Relaxed structures: Pbam Ru5Si3(100) on Cm B4C(010)

3 cells of Ru5Si3(100) on 3 of B4C(010), with [010] along [102]; the film is strained by +1.2% and −2.7% in the plane and +1.3% along its normal. The learned potential PET-MAD placed the film on the substrate, for up to three pairs of terminations. DFT then relaxed up to 6 Å on each side of the interface, with the rest of the substrate held and the rest of the film rigid, and the same atoms of each slab alone.

The interface (216 B, 54 C, 75 Ru and 45 Si atoms), relaxed in r2SCAN+rVV10:
390
Lattice="5.8719 7.6664 0 -9.252 7.6664 0 0 0 43.2" pbc="T T F"
B -2.037 4.873 6.804
B 3.004 4.873 6.804
B -5.673 5.702 6.796
B -0.632 5.702 6.796
B -1.206 12.539 6.804
B -4.843 13.369 6.796
B -0.633 4.168 7.33
B -7.071 6.408 7.34
B -2.03 6.408 7.34
B 3.011 6.408 7.34
B -4.844 11.834 7.33
B 0.198 11.834 7.33
B -1.742 1.477 7.858
B -5.953 9.144 7.858
B -0.911 9.144 7.858
B -2.145 3.764 8.106
B -4.579 5.272 8.116
C -2.983 5.303 8.136
B 0.462 5.272 8.116
C 2.059 5.303 8.136
B -5.524 6.823 8.092
B -0.483 6.823 8.092
B 4.559 6.823 8.092
B -6.356 11.43 8.106
B -1.315 11.43 8.106
B -3.748 12.939 8.116
C -2.152 12.969 8.136
C -2.768 2.388 8.21
C -4.944 8.226 8.218
C 0.098 8.226 8.218
C 5.139 8.226 8.218
C -6.978 10.055 8.21
C -1.937 10.055 8.21
B -7.111 6.585 9.049
B -2.07 6.585 9.049
B 2.971 6.585 9.049
B -0.576 4.009 9.053
B -4.787 11.676 9.053
B 0.254 11.676 9.053
B 0.041 1.019 9.466
B -5.606 5.761 9.539
B -0.565 5.761 9.539
B -4.17 8.686 9.466
B 0.872 8.686 9.466
B -7.719 9.574 9.474
B -2.678 9.574 9.474
B 2.364 9.574 9.474
B -4.776 13.427 9.539
B -2.081 4.847 9.556
B 2.96 4.847 9.556
B -1.251 12.513 9.556
B 0.037 2.723 10.024
B -7.729 7.865 10.017
B -2.688 7.865 10.017
B 2.353 7.865 10.017
B -4.174 10.389 10.024
B 0.867 10.389 10.024
B -0.004 0.007 10.913
C -0.86 1.499 10.921
B -3.47 2.926 10.909
B 1.571 2.926 10.909
C -2.786 4.381 10.916
C 2.255 4.381 10.916
C -4.94 6.261 10.909
C 0.101 6.261 10.909
B -4.214 7.674 10.913
B 0.827 7.674 10.913
B -6.71 9.08 10.916
B -1.669 9.08 10.916
B 3.372 9.08 10.916
C -5.071 9.165 10.921
C -0.029 9.165 10.921
B -2.64 10.593 10.909
C -1.956 12.048 10.916
C -4.11 13.927 10.909
B -3.866 5.317 10.96
B 1.175 5.317 10.96
B -3.036 12.984 10.96
B 0.03 2.734 11.813
B -7.722 7.855 11.822
B -2.681 7.855 11.822
B 2.361 7.855 11.822
B -4.181 10.4 11.813
B 0.861 10.4 11.813
B 0.039 1.016 12.349
B -2.067 4.849 12.272
B 2.975 4.849 12.272
B -5.611 5.756 12.286
B -0.569 5.756 12.286
B -4.172 8.682 12.349
B 0.869 8.682 12.349
B -7.716 9.589 12.336
B -2.675 9.589 12.336
B 2.366 9.589 12.336
B -1.236 12.516 12.272
B -4.78 13.422 12.286
B -0.575 4.022 12.8
B -7.117 6.567 12.809
B -2.075 6.567 12.809
B 2.966 6.567 12.809
B -4.786 11.688 12.8
B 0.255 11.688 12.8
B -1.782 1.486 13.709
C -2.846 2.435 13.709
B -2.106 3.832 13.709
B 2.936 3.832 13.709
B -4.614 5.252 13.709
C -2.961 5.339 13.709
B 0.427 5.252 13.709
C 2.08 5.339 13.709
B -5.578 6.772 13.709
B -0.537 6.772 13.709
B 4.504 6.772 13.709
C -4.904 8.223 13.709
C 0.137 8.223 13.709
C 5.179 8.223 13.709
B -5.993 9.153 13.709
B -0.952 9.153 13.709
C -7.056 10.101 13.709
C -2.015 10.101 13.709
B -1.275 11.498 13.709
B -3.784 12.918 13.709
C -2.131 13.005 13.709
B -0.575 4.022 14.617
B -7.117 6.567 14.609
B -2.075 6.567 14.609
B 2.966 6.567 14.609
B -4.786 11.688 14.617
B 0.255 11.688 14.617
B 0.039 1.016 15.068
B -2.067 4.849 15.145
B 2.975 4.849 15.145
B -5.611 5.756 15.131
B -0.569 5.756 15.131
B -4.172 8.682 15.068
B 0.869 8.682 15.068
B -7.716 9.589 15.082
B -2.675 9.589 15.082
B 2.366 9.589 15.082
B -1.236 12.516 15.145
B -4.78 13.422 15.131
B 0.03 2.734 15.604
B -7.722 7.855 15.596
B -2.681 7.855 15.596
B 2.361 7.855 15.596
B -4.181 10.4 15.604
B 0.861 10.4 15.604
C -0.856 1.506 16.505
B -3.473 2.938 16.505
B 1.568 2.938 16.505
C -2.799 4.39 16.505
C 2.243 4.39 16.505
B -3.888 5.319 16.505
B 1.154 5.319 16.505
C -4.951 6.268 16.505
C 0.09 6.268 16.505
B -4.211 7.665 16.505
B 0.83 7.665 16.505
B 5.871 7.665 16.505
B -6.72 9.085 16.505
B -1.678 9.085 16.505
B 3.363 9.085 16.505
C -5.067 9.172 16.505
C -0.025 9.172 16.505
B -2.642 10.605 16.505
C -1.968 12.056 16.505
B -3.057 12.986 16.505
C -4.12 13.935 16.505
B 0.03 2.734 17.405
B -7.722 7.855 17.413
B -2.681 7.855 17.413
B 2.361 7.855 17.413
B -4.181 10.4 17.405
B 0.861 10.4 17.405
B 0.039 1.016 17.941
B -2.067 4.849 17.864
B 2.975 4.849 17.864
B -5.611 5.756 17.878
B -0.569 5.756 17.878
B -4.172 8.682 17.941
B 0.869 8.682 17.941
B -7.716 9.589 17.927
B -2.675 9.589 17.927
B 2.366 9.589 17.927
B -1.236 12.516 17.864
B -4.78 13.422 17.878
B -0.575 4.022 18.392
B -7.117 6.567 18.4
B -2.075 6.567 18.4
B 2.966 6.567 18.4
B -4.786 11.688 18.392
B 0.255 11.688 18.392
C -2.864 2.451 19.307
B 2.939 3.838 19.285
B -2.12 3.85 19.327
B 0.43 5.243 19.315
C -2.968 5.343 19.335
C 2.08 5.328 19.31
B -5.582 6.761 19.317
B -0.536 6.759 19.317
B 4.498 6.765 19.3
C -4.893 8.207 19.295
C 0.134 8.22 19.285
C 5.15 8.228 19.269
B -5.98 9.145 19.274
B -0.953 9.154 19.291
B 4.062 9.159 19.269
C -7.038 10.104 19.262
C -2.015 10.107 19.31
B -1.28 11.508 19.305
B -3.778 12.931 19.303
C -2.138 13.011 19.28
B -4.62 5.257 19.35
B -0.592 4.028 20.204
B -2.062 6.537 20.214
B 2.973 6.542 20.188
B -7.129 6.563 20.17
B -4.777 11.698 20.157
B 0.223 11.711 20.249
B 0.002 1.014 20.618
B 0.871 8.683 20.632
B -7.739 9.604 20.591
B 3.009 4.821 20.747
B -4.169 8.639 20.653
B -2.667 9.614 20.697
B 2.361 9.599 20.673
B -1.321 12.547 20.735
B -4.767 13.413 20.749
B -2.075 4.842 20.837
B -0.543 5.713 20.775
B -5.643 5.768 20.799
B 0.027 2.762 21.148
B -7.771 7.835 21.085
B 2.364 7.838 21.14
B -4.187 10.4 21.082
B -2.66 7.853 21.15
B 0.837 10.411 21.226
B -6.751 9.047 21.895
C -5.135 9.15 21.903
C -0.852 1.503 22.015
B 1.6 2.953 22.04
C 0.261 6.168 22.045
B 0.825 7.601 22.037
B -1.611 9.101 22.016
C -0.031 9.128 21.98
B 3.386 9.078 22.03
B -3.391 15.248 22.045
C 2.355 4.349 22.108
C -2.056 12.151 22.07
B -3.477 2.948 22.151
C -2.866 4.415 22.169
C -4.99 6.224 22.207
B -4.204 7.609 22.246
B -2.723 10.702 22.197
C -4.208 13.893 22.152
B 1.458 5.419 22.636
B -4.504 10.525 22.712
B -3.863 5.346 22.77
B -7.687 7.896 22.85
B -2.438 7.864 22.814
B 0.03 2.701 22.893
B 2.47 7.729 22.93
B -3.181 12.996 22.87
B 0.715 10.238 23.023
B 0.058 1.031 23.397
B 2.445 9.38 23.442
B -7.674 9.507 23.41
B -4.922 8.992 23.532
Si -1.114 12.684 23.59
Ru 3.66 5.968 23.838
B -1.94 9.192 23.843
Ru -6.166 10.858 24.008
Ru -0.075 5.509 24.118
Ru 0.54 8.365 24.065
B 1.751 6.562 24.209
Ru -6.321 7.236 24.393
Ru -3.545 7.71 24.433
Ru -3.408 10.556 24.427
Ru -2.656 4.955 24.515
Si 5.082 7.612 24.807
Si 1.926 10.711 24.788
Ru 0.098 2.801 24.952
Ru -0.368 10.946 24.975
Ru -2.911 13.228 25.034
Si -4.887 5.419 25.18
Ru 2.945 8.49 25.327
Si 1.671 4.402 25.606
Si -1.365 6.784 25.633
Si -4.926 9.227 25.674
Ru -1.918 9.037 26.198
Ru -5.121 11.844 26.231
Si -1.888 2.778 26.306
Ru 1.194 6.705 26.256
Si -7.924 7.499 26.272
Ru -6.993 9.671 26.731
Si 0.421 9.022 26.78
Si -2.628 11.506 26.788
Ru -0.582 4.67 26.863
Ru -6.565 5.712 26.871
Ru -3.742 6.833 26.894
Ru -0.69 0.843 27.023
Ru -4.004 3.623 27.011
Si 3.533 6.45 27.073
Ru -4.24 9.568 27.851
Ru -0.618 10.884 27.928
Ru -3.557 13.466 27.888
Ru 1.952 4.547 27.951
Ru -1.117 7.092 27.974
Ru 2.455 8.475 27.955
Si 0.477 2.708 28.219
Si -2.547 5.218 28.243
Si -5.632 7.677 28.176
Si -5.053 11.764 28.748
Ru -1.87 2.877 28.795
Si 1.096 6.686 28.831
Ru -7.961 7.908 28.822
Si -2.027 9.221 28.798
Ru -4.972 5.341 28.944
Si -1.43 13.23 29.409
Si 4.776 8.154 29.458
Si 1.662 10.674 29.457
Ru -0.233 4.889 29.609
Ru -3.317 7.444 29.609
Ru -6.401 10 29.609
Ru 3.265 6.196 29.665
Ru 0.181 8.752 29.665
Ru -2.903 11.307 29.665
Ru 0.328 2.362 30.533
Ru -2.756 4.917 30.533
Ru -5.839 7.473 30.533
Ru 2.704 8.725 30.591
Ru -0.38 11.28 30.591
Ru -3.464 13.836 30.591
Si 1.821 4.311 30.755
Si -1.263 6.867 30.755
Si -4.347 9.422 30.755
Si -1.847 2.809 31.427
Si -4.931 5.364 31.427
Ru 1.085 6.644 31.424
Si -8.015 7.92 31.427
Ru -1.999 9.199 31.424
Ru -5.083 11.755 31.424
Si 3.427 6.394 32.087
Si 0.343 8.95 32.087
Si -2.741 11.505 32.087
Ru -0.498 4.556 32.239
Ru -3.582 7.112 32.239
Ru 4.894 8.322 32.247
Ru -6.666 9.667 32.239
Ru 1.81 10.877 32.247
Ru -1.274 13.433 32.247
Ru 2.031 4.569 33.238
Ru -1.053 7.124 33.238
Ru 2.401 8.368 33.239
Ru -4.137 9.68 33.238
Ru -0.683 10.923 33.239
Ru -3.767 13.479 33.239
Si 0.509 2.587 33.301
Si -2.575 5.143 33.301
Si -5.659 7.699 33.301
Ru -1.853 2.82 33.916
Ru -4.937 5.375 33.916
Ru -8.021 7.93 33.916
Si 1.091 6.589 34.036
Si -1.993 9.144 34.036
Si -5.077 11.7 34.036
Si 4.781 8.126 34.624
Si 1.697 10.682 34.624
Si -1.387 13.237 34.624
Ru -0.325 4.827 34.897
Ru -3.409 7.383 34.897
Ru -6.493 9.938 34.897
Ru 3.367 6.248 35.058
Ru 0.283 8.804 35.058
Ru -2.801 11.359 35.058
Ru 0.197 2.276 35.698
Ru -2.887 4.831 35.698
Ru -5.971 7.387 35.698
Si 1.84 4.321 35.817
Si -1.244 6.877 35.817
Ru 2.788 8.73 35.827
Si -4.328 9.432 35.817
Ru -0.296 11.285 35.827
Ru -3.38 13.841 35.827
Ru 1.162 6.709 36.377
Ru -1.922 9.265 36.377
Ru -5.006 11.82 36.377
Si -1.845 2.959 36.474
Si -4.929 5.515 36.474
Si -8.013 8.07 36.474

The strained slab of Pbam Ru5Si3(100) alone (75 Ru and 45 Si atoms), relaxed in r2SCAN+rVV10:
120
Lattice="5.8719 7.6664 0 -9.252 7.6664 0 0 0 25.6" pbc="T T F"
Ru -0.156 5.151 6.795
Ru -3.243 7.701 6.796
Ru -6.324 10.258 6.796
Si 4.923 8.361 6.916
Si 1.84 10.918 6.916
Si -1.245 13.471 6.915
Ru 3.242 6.301 6.978
Ru 0.159 8.856 6.978
Ru -2.926 11.412 6.977
Ru -5.737 7.636 7.748
Ru 2.64 8.73 7.689
Ru -0.444 11.284 7.688
Ru -3.527 13.84 7.689
Ru 0.433 2.525 7.751
Si 1.891 4.521 7.802
Ru -2.651 5.082 7.752
Si -1.192 7.078 7.802
Si -4.276 9.632 7.803
Si -1.841 2.838 8.465
Si -4.925 5.393 8.461
Si -8.01 7.949 8.465
Ru 1.082 6.714 8.648
Ru -2.002 9.269 8.647
Ru -5.086 11.825 8.647
Ru -0.499 4.622 9.316
Si 3.418 6.45 9.32
Ru -3.586 7.178 9.316
Si 0.334 9.005 9.32
Ru -6.666 9.732 9.316
Si -2.75 11.562 9.319
Ru 4.936 8.415 9.38
Ru 1.852 10.97 9.38
Ru -1.231 13.526 9.38
Ru 1.972 4.56 10.259
Ru -1.113 7.116 10.259
Ru 2.432 8.44 10.328
Ru -4.196 9.673 10.26
Ru -0.652 10.995 10.327
Ru -3.735 13.55 10.327
Si 0.485 2.614 10.443
Si -2.6 5.17 10.443
Si -5.683 7.726 10.444
Ru -1.838 2.892 11.131
Ru -4.922 5.446 11.132
Ru -8.006 8.002 11.131
Si 1.083 6.711 11.194
Si -2.001 9.267 11.194
Si -5.085 11.823 11.194
Si 4.767 8.21 11.84
Si 1.684 10.765 11.84
Si -1.401 13.32 11.839
Ru -0.236 4.955 11.972
Ru 3.262 6.262 12.028
Ru -3.32 7.51 11.972
Ru 0.178 8.818 12.028
Ru -6.404 10.066 11.972
Ru -2.906 11.373 12.028
Ru 0.325 2.428 12.896
Ru -2.759 4.983 12.896
Ru -5.843 7.538 12.896
Ru 2.701 8.79 12.954
Ru -0.383 11.346 12.954
Ru -3.467 13.902 12.954
Si 1.817 4.377 13.118
Si -1.267 6.932 13.118
Si -4.351 9.488 13.118
Si -1.851 2.874 13.79
Si -4.935 5.43 13.79
Ru 1.082 6.709 13.787
Si -8.019 7.986 13.79
Ru -2.002 9.265 13.787
Ru -5.086 11.82 13.787
Si 3.424 6.46 14.45
Si 0.34 9.015 14.45
Si -2.744 11.571 14.45
Ru -0.501 4.622 14.602
Ru -3.585 7.177 14.602
Ru 4.891 8.387 14.61
Ru -6.669 9.733 14.602
Ru 1.807 10.943 14.61
Ru -1.277 13.498 14.61
Ru 2.028 4.635 15.601
Ru -1.056 7.19 15.601
Ru 2.398 8.433 15.602
Ru -4.14 9.745 15.601
Ru -0.686 10.989 15.602
Ru -3.77 13.544 15.602
Si 0.506 2.653 15.664
Si -2.578 5.209 15.664
Si -5.662 7.764 15.664
Ru -1.857 2.885 16.278
Ru -4.941 5.441 16.278
Ru -8.025 7.996 16.278
Si 1.088 6.654 16.399
Si -1.996 9.21 16.399
Si -5.08 11.765 16.399
Si 4.778 8.192 16.987
Si 1.694 10.747 16.987
Si -1.39 13.303 16.987
Ru -0.328 4.893 17.26
Ru -3.412 7.448 17.26
Ru -6.496 10.004 17.26
Ru 3.364 6.314 17.421
Ru 0.28 8.869 17.421
Ru -2.804 11.425 17.421
Ru 0.194 2.341 18.061
Ru -2.89 4.897 18.061
Ru -5.974 7.452 18.061
Si 1.837 4.387 18.18
Si -1.247 6.942 18.18
Ru 2.784 8.795 18.19
Si -4.331 9.498 18.18
Ru -0.3 11.351 18.19
Ru -3.384 13.906 18.19
Ru 1.159 6.775 18.74
Ru -1.925 9.33 18.74
Ru -5.009 11.886 18.74
Si -1.849 3.025 18.838
Si -4.933 5.58 18.838
Si -8.017 8.136 18.838

The interface (216 B, 54 C, 75 Ru and 45 Si atoms), relaxed in r2SCAN+rVV10:
390
Lattice="5.8719 7.6664 0 -9.252 7.6664 0 0 0 43.2" pbc="T T F"
B -7.317 7.822 6.817
B -2.276 7.822 6.817
B 2.765 7.822 6.817
B -7.606 9.332 7.065
B -2.565 9.332 7.065
B 2.476 9.332 7.065
B -8.779 8.185 7.446
B -3.738 8.185 7.446
B 1.303 8.185 7.446
B -7.136 6.344 7.559
B -2.094 6.344 7.559
B 2.947 6.344 7.559
B -6.206 8.88 7.91
B -1.165 8.88 7.91
B 3.876 8.88 7.91
C -2.809 2.494 8.21
C -7.019 10.16 8.21
C -1.978 10.16 8.21
C -4.936 8.132 8.302
C 0.105 8.132 8.302
C 5.146 8.132 8.302
B -2.14 3.897 8.366
B 2.901 3.897 8.366
C -2.992 5.29 8.363
C 2.05 5.29 8.363
B -5.606 6.657 8.355
B -0.565 6.657 8.355
B 4.476 6.657 8.355
B -1.31 11.564 8.366
C -2.161 12.957 8.363
B -4.647 5.214 8.475
B 0.394 5.214 8.475
B -3.816 12.881 8.475
B -0.61 4.025 9.239
B -4.821 11.692 9.239
B 0.221 11.692 9.239
B -7.118 6.535 9.311
B -2.076 6.535 9.311
B 2.965 6.535 9.311
B -7.689 9.62 9.65
B -2.647 9.62 9.65
B 2.394 9.62 9.65
B 0.013 1.012 9.66
B -4.198 8.679 9.66
B 0.843 8.679 9.66
B -2.079 4.85 9.818
B 2.963 4.85 9.818
B -5.651 5.741 9.827
B -0.61 5.741 9.827
B -1.248 12.517 9.818
B -4.821 13.407 9.827
B 0.015 2.73 10.181
B -7.719 7.871 10.197
B -2.677 7.871 10.197
B 2.364 7.871 10.197
B -4.195 10.397 10.181
B 0.846 10.397 10.181
B -0.006 0.014 11.106
C -0.86 1.492 11.086
B -3.472 2.927 11.103
B 1.569 2.927 11.103
C -2.809 4.367 11.145
C 2.232 4.367 11.145
B -3.884 5.31 11.147
B 1.157 5.31 11.147
C -4.933 6.282 11.135
C 0.108 6.282 11.135
B -4.217 7.68 11.106
B 0.825 7.68 11.106
B -6.708 9.09 11.086
B -1.667 9.089 11.086
B 3.374 9.089 11.086
C -5.071 9.159 11.086
C -0.03 9.159 11.086
B -2.641 10.593 11.103
C -1.978 12.034 11.145
B -3.053 12.977 11.147
C -4.103 13.948 11.135
B 0.03 2.734 12.005
B -7.722 7.855 12.014
B -2.681 7.855 12.014
B 2.361 7.855 12.014
B -4.181 10.4 12.005
B 0.861 10.4 12.005
B 0.039 1.016 12.541
B -2.067 4.849 12.464
B 2.975 4.849 12.464
B -5.611 5.756 12.478
B -0.569 5.756 12.478
B -4.172 8.682 12.541
B 0.869 8.682 12.541
B -7.716 9.589 12.527
B -2.675 9.589 12.527
B 2.366 9.589 12.527
B -1.236 12.516 12.464
B -4.78 13.422 12.478
B -0.575 4.022 12.992
B -7.117 6.567 13
B -2.075 6.567 13
B 2.966 6.567 13
B -4.786 11.688 12.992
B 0.255 11.688 12.992
B -1.782 1.486 13.901
C -2.846 2.435 13.901
B -2.106 3.832 13.901
B 2.936 3.832 13.901
B -4.614 5.252 13.901
C -2.961 5.339 13.901
B 0.427 5.252 13.901
C 2.08 5.339 13.901
B -5.578 6.772 13.901
B -0.537 6.772 13.901
B 4.504 6.772 13.901
C -4.904 8.223 13.901
C 0.137 8.223 13.901
C 5.179 8.223 13.901
B -5.993 9.153 13.901
B -0.952 9.153 13.901
C -7.056 10.101 13.901
C -2.015 10.101 13.901
B -1.275 11.498 13.901
B -3.784 12.918 13.901
C -2.131 13.005 13.901
B -0.575 4.022 14.809
B -7.117 6.567 14.801
B -2.075 6.567 14.801
B 2.966 6.567 14.801
B -4.786 11.688 14.809
B 0.255 11.688 14.809
B 0.039 1.016 15.26
B -2.067 4.849 15.337
B 2.975 4.849 15.337
B -5.611 5.756 15.323
B -0.569 5.756 15.323
B -4.172 8.682 15.26
B 0.869 8.682 15.26
B -7.716 9.589 15.274
B -2.675 9.589 15.274
B 2.366 9.589 15.274
B -1.236 12.516 15.337
B -4.78 13.422 15.323
B 0.03 2.734 15.796
B -7.722 7.855 15.788
B -2.681 7.855 15.788
B 2.361 7.855 15.788
B -4.181 10.4 15.796
B 0.861 10.4 15.796
C -0.856 1.506 16.696
B -3.473 2.938 16.696
B 1.568 2.938 16.696
C -2.799 4.39 16.696
C 2.243 4.39 16.696
B -3.888 5.319 16.696
B 1.154 5.319 16.696
C -4.951 6.268 16.696
C 0.09 6.268 16.696
B -4.211 7.665 16.696
B 0.83 7.665 16.696
B 5.871 7.665 16.696
B -6.72 9.085 16.696
B -1.678 9.085 16.696
B 3.363 9.085 16.696
C -5.067 9.172 16.696
C -0.025 9.172 16.696
B -2.642 10.605 16.696
C -1.968 12.056 16.696
B -3.057 12.986 16.696
C -4.12 13.935 16.696
B 0.03 2.734 17.596
B -7.722 7.855 17.605
B -2.681 7.855 17.605
B 2.361 7.855 17.605
B -4.181 10.4 17.596
B 0.861 10.4 17.596
B 0.039 1.016 18.133
B -2.067 4.849 18.056
B 2.975 4.849 18.056
B -5.611 5.756 18.07
B -0.569 5.756 18.07
B -4.172 8.682 18.133
B 0.869 8.682 18.133
B -7.716 9.589 18.119
B -2.675 9.589 18.119
B 2.366 9.589 18.119
B -1.236 12.516 18.056
B -4.78 13.422 18.07
B -0.575 4.022 18.583
B -7.117 6.567 18.592
B -2.075 6.567 18.592
B 2.966 6.567 18.592
B -4.786 11.688 18.583
B 0.255 11.688 18.583
B -1.75 1.467 19.489
C -2.814 2.413 19.508
B -2.111 3.827 19.484
B 2.924 3.824 19.507
B -4.606 5.27 19.493
C -2.975 5.336 19.469
B 0.42 5.253 19.5
C 2.068 5.332 19.499
B -5.572 6.781 19.513
B -0.548 6.773 19.471
B 4.502 6.753 19.483
C -4.871 8.234 19.521
C 0.155 8.221 19.491
C 5.2 8.192 19.475
B -5.976 9.149 19.524
B -0.945 9.148 19.503
C -7.055 10.081 19.525
C -2.006 10.106 19.494
B -1.255 11.498 19.483
B -3.786 12.902 19.498
C -2.125 13 19.513
B -2.116 6.548 20.338
B -0.6 4.031 20.39
B -7.093 6.558 20.434
B 2.971 6.551 20.396
B -4.809 11.691 20.408
B 0.309 11.712 20.366
B 0.054 0.989 20.82
B 0.936 8.656 20.826
B -2.124 4.85 20.906
B -0.625 5.755 20.866
B -4.14 8.671 20.894
B -7.688 9.573 20.946
B -2.671 9.617 20.87
B 2.433 9.575 20.921
B -1.184 12.5 20.904
B -4.78 13.395 20.893
B 2.905 4.862 20.954
B -5.563 5.766 20.958
B -0.04 2.702 21.342
B 0.931 10.424 21.314
B -7.767 7.848 21.418
B -2.649 7.829 21.386
B 2.385 7.801 21.427
B -4.164 10.447 21.408
B -1.561 9.107 22.112
C 0.001 9.261 22.068
C -0.874 1.442 22.21
B 1.374 3.08 22.242
C -0.189 6.505 22.159
B 5.812 7.632 22.2
C -4.089 13.854 22.203
B -3.487 2.974 22.34
C -2.775 4.427 22.31
C 1.923 4.574 22.271
B 0.83 7.726 22.286
B 3.391 8.975 22.294
C -5.007 9.207 22.319
C -1.787 12.005 22.268
C -5.012 6.311 22.39
B -4.225 7.713 22.35
B -2.6 10.563 22.395
B -6.616 9.265 22.507
B -1.403 7.451 22.698
B -3.007 12.897 22.726
B 1.077 5.849 22.796
B -3.808 5.458 22.939
B 0.721 10.463 23.046
B -0.142 2.578 23.094
B -4.254 10.598 23.162
B -1.691 4.542 23.421
B -0.739 11.38 23.433
B 2.771 5.259 23.483
B 4.282 6.048 23.519
B -6.075 6.552 23.586
B -1.525 12.998 23.627
Si -8.077 7.324 23.792
Ru 2.369 7.339 23.754
B -5.157 11.936 23.974
Ru 2.25 3.291 24.145
Ru -0.875 9.286 24.146
Ru -0.688 6.247 24.235
Ru -3.77 8.897 24.169
Si -1.796 1.49 24.465
Si -4.763 4.174 24.56
Ru -3.381 12.534 24.784
Ru -0.548 3.493 24.915
Ru -6.335 8.303 24.915
Ru -3.563 6.142 24.96
Ru 1.799 9.701 24.958
B -2.011 4.918 25.098
Ru 4.971 7.184 25.303
Ru -0.992 12.016 25.428
Si 1.171 5.215 25.52
Si -5.02 10.329 25.573
Si -2.001 7.867 25.68
Si 0.751 1.161 25.767
Ru 3.501 4.965 26.189
Si -5.649 6.343 26.199
Ru 0.502 7.627 26.253
Ru -2.614 10.22 26.337
Si -2.595 3.347 26.37
Si 2.878 7.462 26.657
Ru -7.853 6.675 26.816
Si -0.188 9.943 26.82
Ru 1.77 2.921 26.857
Ru -1.282 5.585 26.863
Ru -4.246 8.117 26.893
Ru -1.221 1.698 27.046
Ru -4.56 4.356 27.001
Si -3.434 12.409 27.22
Ru 1.306 5.479 27.887
Ru 1.905 9.325 27.894
Ru -4.919 10.537 27.945
Ru 4.792 6.798 27.972
Ru -1.728 8.057 27.985
Ru -1.214 11.858 28.047
Si -6.372 8.611 28.112
Si -0.113 3.627 28.217
Si -3.225 6.183 28.223
Ru -5.619 6.366 28.738
Ru -2.471 3.76 28.822
Si 3.48 5.044 28.814
Si 0.474 7.61 28.795
Si -2.68 10.168 28.834
Ru 0.612 1.143 28.872
Si -2.098 14.171 29.32
Si 1.036 11.638 29.449
Si 4.098 9.081 29.466
Ru 2.191 3.279 29.62
Ru -0.893 5.835 29.62
Ru -3.977 8.39 29.62
Ru 2.605 7.142 29.677
Ru -0.479 9.697 29.677
Ru -3.563 12.253 29.677
Ru -0.332 3.307 30.544
Ru -3.416 5.863 30.544
Ru -6.5 8.418 30.544
Ru 5.128 7.115 30.602
Ru 2.044 9.671 30.602
Ru -1.04 12.226 30.602
Si 1.16 5.257 30.766
Si -1.924 7.812 30.766
Si -5.008 10.367 30.766
Si 0.576 1.199 31.438
Si -2.508 3.755 31.438
Ru 3.509 5.034 31.436
Si -5.592 6.31 31.438
Ru 0.425 7.589 31.436
Ru -2.659 10.145 31.436
Si 2.767 7.34 32.098
Si -0.317 9.895 32.098
Si -3.401 12.451 32.098
Ru -1.638 1.601 32.258
Ru 1.926 2.946 32.251
Ru -4.722 4.156 32.258
Ru -1.158 5.502 32.251
Ru -7.806 6.712 32.258
Ru -4.242 8.057 32.251
Ru 1.371 5.515 33.249
Ru -1.713 8.07 33.249
Ru -4.797 10.625 33.249
Si -0.151 3.533 33.312
Si -3.235 6.089 33.312
Ru 4.825 6.758 33.25
Si -6.319 8.644 33.312
Ru 1.741 9.313 33.25
Ru -1.343 11.869 33.25
Ru 0.57 1.21 33.927
Ru -2.514 3.765 33.927
Ru -5.598 6.321 33.927
Si 3.514 4.979 34.047
Si 0.43 7.534 34.047
Si -2.654 10.09 34.047
Si 4.121 9.072 34.635
Si 1.037 11.627 34.635
Si -2.047 14.183 34.635
Ru 2.099 3.217 34.908
Ru -0.985 5.773 34.908
Ru -4.069 8.328 34.908
Ru 2.707 7.194 35.069
Ru -0.377 9.749 35.069
Ru -3.461 12.305 35.069
Ru -0.463 3.221 35.709
Ru -3.547 5.777 35.709
Ru -6.631 8.332 35.709
Si 1.18 5.267 35.828
Ru 5.211 7.12 35.839
Si -1.904 7.822 35.828
Ru 2.127 9.675 35.839
Si -4.988 10.378 35.828
Ru -0.957 12.231 35.839
Ru 3.585 5.099 36.388
Ru 0.501 7.655 36.388
Ru -2.583 10.21 36.388
Si 0.578 1.349 36.486
Si -2.506 3.905 36.486
Si -5.59 6.46 36.486
